Relaxed crystal structures

Y7Rh2Te2 (Imm2), relaxed in r2SCAN:
{"group": "Imm2", "cell": {"a": 3.945, "b": 15.775, "c": 9.565}, "sites": [["Y", "2a", 0, 0, 0], ["Y", "4d", 0, 0.1301, 0.4132], ["Y", "4d", 0, 0.3156, 0.6216], ["Y", "4d", 0, 0.3544, 0.2656], ["Rh", "4d", 0, 0.2395, 0.927], ["Te", "2a", 0, 0, 0.6612], ["Te", "2b", 0, 0.5, 0.7602]]}

Y2RhAs2 (P63/mmc), relaxed in r2SCAN:
{"group": "P6_3/mmc", "cell": {"a": 4.158, "c": 14.663}, "sites": [["Y", "4f", "1/3", "2/3", 0.1149], ["As", "2a", 0, 0, 0], ["As", "2d", "1/3", "2/3", 0.75], ["Rh", "2b", 0, 0, 0.25]]}

Y3Ni2RhSb3 (Imm2), relaxed in r2SCAN:
{"group": "Imm2", "cell": {"a": 4.519, "b": 13.599, "c": 6.407}, "sites": [["Y", "2a", 0, 0, 0.006], ["Y", "4d", 0, 0.3312, 1.0007], ["Sb", "2a", 0, 0, 0.4964], ["Sb", "4d", 0, 0.3318, 0.5054], ["Rh", "2b", 0, 0.5, 0.2498], ["Ni", "4d", 0, 0.1663, 0.2535]]}

Y3Ni2RhSb3 (Imm2), relaxed in PBEsol:
{"group": "Imm2", "cell": {"a": 4.478, "b": 13.471, "c": 6.349}, "sites": [["Y", "2a", 0, 0, 0.006], ["Y", "4d", 0, 0.3309, -0.0022], ["Sb", "2a", 0, 0, 0.496], ["Sb", "4d", 0, 0.3319, 0.5028], ["Rh", "2b", 0, 0.5, 0.2482], ["Ni", "4d", 0, 0.1666, 0.2512]]}

Y3Ni2RhAs3 (Cmcm), relaxed in r2SCAN:
{"group": "Cmcm", "cell": {"a": 12.252, "b": 7.088, "c": 7.734}, "sites": [["Y", "4a", 0, 0, 0], ["Y", "8e", 0.3376, 0, 0], ["Ni", "8g", 0.1667, 0.1665, 0.25], ["Rh", "4c", 0, 0.6665, 0.25], ["As", "4c", 0, 0.3199, 0.25], ["As", "8g", 0.1735, 0.8404, 0.25]]}

Y3Ni2RhAs3 (Cmcm), relaxed in r2SCAN:
{"group": "Cmcm", "cell": {"a": 12.253, "b": 7.076, "c": 15.518}, "sites": [["Y", "4a", 0, 0, 0], ["Y", "8e", 0.3379, 0, 0], ["Y", "4c", 0, -0.0062, 0.25], ["Y", "8g", 0.3358, 0.0026, 0.25], ["Rh", "8f", 0, 0.6669, 0.1301], ["Ni", "16h", 0.1668, 0.1664, 0.131], ["As", "8f", 0, 0.3191, 0.1229], ["As", "16h", 0.1738, 0.8404, 0.121]]}

Y2RhCuAs2 (Pmmn), relaxed in r2SCAN:
{"group": "Pmmn", "origin": 2, "cell": {"a": 4.186, "b": 7.631, "c": 7.243}, "sites": [["Y", "4e", 0.25, -0.0069, 0.265], ["Rh", "2a", 0.25, 0.25, 0.5822], ["As", "2a", 0.25, 0.25, 0.9244], ["Cu", "2b", 0.25, 0.75, 0.9198], ["As", "2b", 0.25, 0.75, 0.5967]]}

Y2NiRhAs2 (Pmmn), relaxed in r2SCAN:
{"group": "Pmmn", "origin": 2, "cell": {"a": 4.067, "b": 7.811, "c": 7.167}, "sites": [["Y", "4e", 0.25, -0.0058, 0.2515], ["Rh", "2a", 0.25, 0.25, 0.5857], ["As", "2a", 0.25, 0.25, 0.9294], ["Ni", "2b", 0.25, 0.75, 0.9175], ["As", "2b", 0.25, 0.75, 0.5994]]}

Y2NiRhSi2 (Pmc21), relaxed in r2SCAN:
{"group": "Pmc2_1", "cell": {"a": 4.201, "b": 7.263, "c": 6.9}, "sites": [["Y", "2a", 0, 0.4507, 0.9771], ["Y", "2b", 0.5, 0.0514, -0.005], ["Rh", "2a", 0, 0.8337, 0.1801], ["Ni", "2b", 0.5, 0.6667, 0.8071], ["Si", "2a", 0, 0.1692, 0.2974], ["Si", "2b", 0.5, 0.3442, 0.6762]]}

Y2NiRhAs2 (Pmc21), relaxed in r2SCAN:
{"group": "Pmc2_1", "cell": {"a": 4.195, "b": 7.393, "c": 6.979}, "sites": [["Y", "2a", 0, 0.4563, 0.9797], ["Y", "2b", 0.5, 0.0486, -0.0229], ["Rh", "2a", 0, 0.8288, 0.1738], ["Ni", "2b", 0.5, 0.6743, 0.7908], ["As", "2a", 0, 0.1635, 0.2746], ["As", "2b", 0.5, 0.3568, 0.6905]]}

Y2NiRhBi2 (P-4m2), relaxed in r2SCAN:
{"group": "P-4m2", "cell": {"a": 4.627, "c": 6.567}, "sites": [["Y", "2g", 0, 0.5, 0.2494], ["Bi", "2g", 0, 0.5, 0.7414], ["Rh", "1a", 0, 0, 0], ["Ni", "1c", 0.5, 0.5, 0.5]]}

Y2NiRhSb2 (I-42d), relaxed in r2SCAN:
{"group": "I-42d", "cell": {"a": 6.44, "c": 12.85}, "sites": [["Rh", "4a", 0, 0, 0], ["Ni", "4b", 0, 0, 0.5], ["Sb", "8d", 0.254, 0.25, 0.125], ["Y", "8d", 0.7443, 0.25, 0.125]]}

Y6Ni3Rh3Bi4Sb2 (Pmm2), relaxed in r2SCAN:
{"group": "Pmm2", "cell": {"a": 4.597, "b": 13.807, "c": 6.525}, "sites": [["Y", "1b", 0, 0.5, 0.25], ["Y", "2g", 0, 0.1655, 0.2444], ["Y", "1c", 0.5, 0, 0.7463], ["Y", "2h", 0.5, 0.3351, 0.7428], ["Rh", "1a", 0, 0, 0.0049], ["Rh", "2g", 0, 0.3371, 0.9899], ["Ni", "1d", 0.5, 0.5, 0.5046], ["Ni", "2h", 0.5, 0.1625, 0.49], ["Sb", "1b", 0, 0.5, 0.7407], ["Sb", "1c", 0.5, 0, 0.2539], ["Bi", "2g", 0, 0.1667, 0.7366], ["Bi", "2h", 0.5, 0.3328, 0.2516]]}

Y3Ni2RhSb3 (P3m1), relaxed in r2SCAN:
{"group": "P3m1", "cell": {"a": 4.516, "c": 11.129}, "sites": [["Y", "1a", 0, 0, 0.997], ["Y", "1c", "2/3", "1/3", 0.3422], ["Y", "1b", "1/3", "2/3", 0.6712], ["Rh", "1a", 0, 0, 0.2499], ["Ni", "1c", "2/3", "1/3", 0.591], ["Ni", "1b", "1/3", "2/3", 0.9185], ["Sb", "1a", 0, 0, 0.5094], ["Sb", "1c", "2/3", "1/3", 0.8357], ["Sb", "1b", "1/3", "2/3", 0.1643]]}

Y3Ni2RhSb3 (Pnma), relaxed in r2SCAN:
{"group": "Pnma", "cell": {"a": 7.203, "b": 13.378, "c": 7.65}, "sites": [["Y", "4c", 0.0064, 0.25, 0.7059], ["Y", "8d", 0.0091, 0.5893, 0.702], ["Rh", "4c", 0.2941, 0.25, 0.4234], ["Ni", "8d", 0.3201, 0.5829, 0.42], ["Sb", "4c", 0.1955, 0.25, 0.0824], ["Sb", "8d", 0.2017, 0.5778, 0.0996]]}

Y3Ni2RhSb3 (I-4m2), relaxed in r2SCAN:
{"group": "I-4m2", "cell": {"a": 4.521, "c": 19.251}, "sites": [["Rh", "2a", 0, 0, 0], ["Ni", "4e", 0, 0, 0.3317], ["Y", "4f", 0, 0.5, 0.0852], ["Y", "2d", 0, 0.5, 0.75], ["Sb", "2c", 0, 0.5, 0.25], ["Sb", "4f", 0, 0.5, 0.9139]]}
